Relaxed structures: Fm-3m Pt(111) on P63/mmc MoTe2(0001)

7 cells of Pt(111) on 4 of MoTe2(0001), with [3-1-2] along [11-20]; the film is strained by −3.7% and −3.7% in the plane and +5.0% along its normal. The learned potential PET-MAD placed the film on the substrate, for up to three pairs of terminations. DFT then relaxed up to 6 Å on each side of the interface, with the rest of the substrate held and the rest of the film rigid, and the same atoms of each slab alone.

The interface (Mo16Pt42Te32), relaxed in r2SCAN+rVV10:
90
Lattice="7.0916 0 0 -3.5458 6.1415 0 0 0 53.76" pbc="T T F"
Te 1.768 1.024 7.175
Te 5.314 1.024 7.175
Te -0.005 4.094 7.175
Te 3.541 4.094 7.175
Mo -0.007 2.048 8.965
Mo 3.539 2.048 8.965
Mo -1.78 5.119 8.965
Mo 1.766 5.119 8.965
Te 1.767 1.024 10.759
Te 5.313 1.024 10.759
Te -0.006 4.094 10.759
Te 3.54 4.094 10.759
Te 0 2.047 14.236
Te 3.546 2.047 14.236
Te -1.773 5.118 14.236
Te 1.773 5.118 14.236
Mo 1.773 1.024 16.032
Mo 5.319 1.024 16.032
Mo 0 4.094 16.032
Mo 3.546 4.094 16.032
Te 0 2.047 17.827
Te 3.546 2.047 17.827
Te -1.773 5.118 17.827
Te 1.773 5.118 17.827
Te 1.773 1.024 21.356
Te 5.319 1.024 21.356
Te 0 4.094 21.356
Te 3.546 4.094 21.356
Mo 0 2.047 23.151
Mo 3.546 2.047 23.151
Mo -1.773 5.118 23.151
Mo 1.773 5.118 23.151
Te 1.773 1.024 24.947
Te 5.319 1.024 24.947
Te 0 4.094 24.947
Te 3.546 4.094 24.947
Te -0.01 2.017 28.419
Te 3.527 2.014 28.418
Te -1.788 5.091 28.416
Te 1.76 5.085 28.446
Mo 1.756 0.989 30.219
Mo 5.303 1.022 30.215
Mo 3.561 4.048 30.218
Mo -0.043 4.051 30.218
Te 1.756 5.087 31.922
Te -0.007 2.022 32.036
Te 3.528 1.997 32.036
Te -1.804 5.095 32.044
Pt 1.751 5.081 34.517
Pt 3.285 0.71 34.561
Pt 5.83 1.59 34.581
Pt 1.229 2.442 34.554
Pt 3.767 3.3 34.588
Pt -0.798 4.222 34.604
Pt -2.806 5.947 34.585
Pt -0.285 0.678 37.012
Pt 2.238 1.563 36.994
Pt 4.779 2.432 37.022
Pt 0.212 3.321 37.006
Pt 2.747 4.192 36.969
Pt 0.724 5.947 36.967
Pt -1.812 5.072 37.054
Pt 3.23 0.663 39.392
Pt 5.764 1.537 39.402
Pt 1.203 2.419 39.39
Pt 3.734 3.295 39.398
Pt -0.819 4.17 39.423
Pt 1.71 5.05 39.375
Pt -2.85 5.926 39.421
Pt 6.665 0.536 41.804
Pt 2.106 1.413 41.804
Pt 4.638 2.29 41.804
Pt 0.079 3.168 41.804
Pt 2.612 4.045 41.804
Pt -1.947 4.923 41.804
Pt 0.586 5.8 41.804
Pt 5.149 0.824 44.176
Pt 0.59 1.701 44.176
Pt 3.123 2.579 44.176
Pt -1.436 3.456 44.176
Pt 1.097 4.333 44.176
Pt 3.629 5.211 44.176
Pt -0.929 6.088 44.176
Pt 1.094 0.236 46.596
Pt 3.627 1.113 46.596
Pt -0.932 1.99 46.596
Pt 1.601 2.868 46.596
Pt 4.133 3.745 46.596
Pt -0.426 4.623 46.596
Pt 2.107 5.5 46.596

The strained slab of Fm-3m Pt(111) alone (Pt42), relaxed in r2SCAN+rVV10:
42
Lattice="7.0916 0 0 -3.5458 6.1415 0 0 0 25.6" pbc="T T F"
Pt 0.954 0.055 6.827
Pt 3.487 0.933 6.827
Pt 6.019 1.81 6.827
Pt 1.46 2.687 6.827
Pt 3.993 3.565 6.827
Pt -0.566 4.442 6.827
Pt 1.967 5.319 6.827
Pt -0.209 0.772 9.243
Pt 2.324 1.65 9.243
Pt 4.856 2.527 9.243
Pt 0.297 3.405 9.243
Pt 2.83 4.282 9.243
Pt -1.729 5.159 9.243
Pt 0.804 6.037 9.243
Pt 3.262 0.696 11.625
Pt 5.795 1.573 11.625
Pt 1.236 2.451 11.625
Pt 3.769 3.328 11.625
Pt -0.79 4.206 11.625
Pt 1.743 5.083 11.625
Pt -2.816 5.96 11.625
Pt 6.658 0.522 14.016
Pt 2.099 1.4 14.016
Pt 4.632 2.277 14.016
Pt 0.073 3.154 14.016
Pt 2.606 4.032 14.016
Pt -1.953 4.909 14.016
Pt 0.579 5.786 14.016
Pt 5.143 0.81 16.388
Pt 0.584 1.688 16.388
Pt 3.116 2.565 16.388
Pt -1.443 3.443 16.388
Pt 1.09 4.32 16.388
Pt 3.623 5.197 16.388
Pt -0.936 6.075 16.388
Pt 1.087 0.222 18.809
Pt 3.62 1.1 18.809
Pt -0.939 1.977 18.809
Pt 1.594 2.854 18.809
Pt 4.127 3.732 18.809
Pt -0.432 4.609 18.809
Pt 2.101 5.487 18.809
